Relaxed surfaces of Zr2Se3 (C2/m)

Miller indices refer to the conventional cell with roughly a = 6.5 Å, b = 11.3 Å, c = 6.7 Å, beta = 109.2°. A slab's termination, or an adsorbate's site, needn't be the most stable one. Unless it was free, the lattice is the bulk crystal's, which may come from another functional.

A (10-1) slab (24 Se and 16 Zr atoms), relaxed in r2SCAN with the first 20 atoms held:
40
Lattice="7.6537 0 0 0 11.3101 0 0 0 23.1986" pbc="T T F"
Se 5.7 1.922 10.185
Se 1.788 5.655 10.241
Se 5.7 9.388 10.185
Zr 3.733 0 10.257
Zr 7.56 0 10.257
Se 1.766 1.922 10.328
Zr 3.733 3.704 10.257
Se 5.678 5.655 10.273
Zr 3.733 7.606 10.257
Se 1.766 9.388 10.328
Se 3.654 0 12.926
Zr 5.599 1.951 12.942
Se 7.566 3.733 12.871
Zr 1.772 5.655 12.942
Zr 5.599 5.655 12.942
Se 7.566 7.577 12.871
Zr 5.599 9.36 12.942
Se 7.544 0 12.958
Se 3.633 3.733 13.013
Se 3.633 7.577 13.013
Se 0.007 3.858 7.087
Se 0.007 7.452 7.087
Se 3.833 3.737 7.384
Se 3.833 7.573 7.384
Se 0.011 0 7.542
Se 3.622 0 7.515
Zr 1.919 5.655 7.741
Zr 5.648 5.655 7.734
Zr 1.826 1.996 7.772
Zr 1.826 9.314 7.772
Zr 7.506 3.659 15.426
Zr 7.506 7.651 15.426
Zr 3.684 0 15.464
Zr 7.413 0 15.458
Se 1.668 5.655 15.657
Se 5.71 5.655 15.684
Se 5.499 1.918 15.815
Se 5.499 9.392 15.815
Se 1.671 1.797 16.112
Se 1.671 9.513 16.112

A (131) slab (24 Se and 16 Zr atoms), relaxed in r2SCAN with the first 20 atoms held:
40
Lattice="8.5255 0 0 -3.5109 10.1531 0 0 0 23.1822" pbc="T T F"
Se 8.396 0.078 10.226
Zr 7.502 2.594 10.248
Se 1.609 3.393 10.238
Se 3.232 6.76 10.185
Zr 5.747 7.671 10.248
Zr 2.276 9.348 10.202
Se 4.87 1.796 10.259
Se 6.608 5.111 10.271
Zr 0.692 5.994 10.295
Se -0.264 8.582 10.311
Se 2.389 0.856 12.871
Zr 4.904 1.767 12.934
Zr 1.434 3.444 12.887
Se 4.043 4.327 12.911
Se 0.517 6.045 12.944
Zr 3.149 6.843 12.934
Se 5.781 7.642 12.924
Zr 8.375 0.09 12.981
Se 7.42 2.678 12.997
Se 2.255 9.36 12.956
Se 4.101 4.221 7.03
Se 2.507 0.947 7.165
Se 7.594 2.512 7.39
Se 0.607 5.992 7.423
Se 2.281 9.368 7.448
Se 5.83 7.597 7.481
Zr 1.543 3.455 7.735
Zr 6.586 5.018 7.731
Zr 5.023 1.792 7.752
Zr -0.244 8.622 7.754
Zr 2.37 0.816 15.428
Zr 0.583 5.983 15.448
Zr 5.628 7.646 15.43
Zr 4.065 4.419 15.451
Se 8.37 0.07 15.735
Se 4.821 1.841 15.701
Se 1.519 3.445 15.759
Se 3.057 6.925 15.792
Se -0.381 8.491 16.017
Se 6.55 5.216 16.153

A (001) slab (24 Se and 16 Zr atoms), relaxed in r2SCAN with the first 14 atoms held:
40
Lattice="6.5326 0 0 -0.0159 11.3239 0 0 0 27.5695" pbc="T T F"
Se 4.37 3.739 12.23
Se 1.096 9.401 12.23
Se 1.109 1.922 12.298
Se 1.04 5.659 12.298
Se 4.367 7.584 12.298
Se 4.298 11.321 12.298
Zr 3.264 5.652 13.785
Zr -0.01 11.314 13.785
Se 5.432 1.902 15.339
Se 2.161 3.72 15.272
Se 5.489 5.644 15.272
Se 2.158 7.564 15.339
Se 5.419 9.382 15.272
Se 2.215 11.306 15.272
Zr 4.373 3.775 8.145
Se 3.201 1.707 8.943
Se 0.223 3.755 8.91
Se 3.171 5.821 8.979
Se 6.509 7.556 9.046
Se 3.238 9.431 9.079
Se 6.511 11.308 9.087
Zr 5.408 5.602 10.546
Zr 5.423 1.947 10.562
Zr 2.218 3.75 10.605
Zr 5.412 9.416 10.609
Zr 2.199 0.027 10.663
Zr 2.165 7.535 10.654
Zr 1.071 5.615 16.906
Zr 1.09 9.431 16.916
Zr 4.394 0.04 17.024
Zr 1.052 1.892 16.965
Zr 4.379 3.695 17.008
Zr 4.375 7.549 16.961
Se 3.276 5.658 18.482
Se 0.016 7.535 18.49
Se 3.278 9.41 18.523
Se 0.069 3.934 18.626
Se 0.083 11.145 18.59
Se 3.047 1.887 18.66
Zr 5.43 1.867 19.425

A (010) slab (18 Se and 12 Zr atoms), relaxed in r2SCAN:
30
Lattice="6.5405 0 0 2.1724 6.2848 0 0 0 30.2114" pbc="T T F"
Se 2.055 1.481 7.474
Se 6.658 4.804 7.474
Zr 0 0 8.112
Zr 1.086 3.142 9.418
Zr 3.27 0 9.477
Se 5.293 1.771 9.527
Se 3.42 4.513 9.527
Zr 0 0 11.252
Se 2.193 1.659 11.378
Se 6.52 4.625 11.378
Zr 3.27 0 13.112
Se 5.478 1.635 13.196
Se 3.235 4.65 13.196
Zr 0 0 15.106
Se 2.164 1.572 15.106
Zr 4.356 3.142 15.106
Se 6.549 4.713 15.106
Se 5.478 1.635 17.016
Se 3.235 4.65 17.016
Zr 3.27 0 17.099
Se 2.193 1.659 18.834
Se 6.52 4.625 18.834
Zr 0 0 18.96
Zr 3.27 0 20.735
Se 5.293 1.771 20.685
Se 3.42 4.513 20.685
Zr 1.086 3.142 20.793
Zr 0 0 22.1
Se 2.055 1.481 22.738
Se 6.658 4.804 22.738
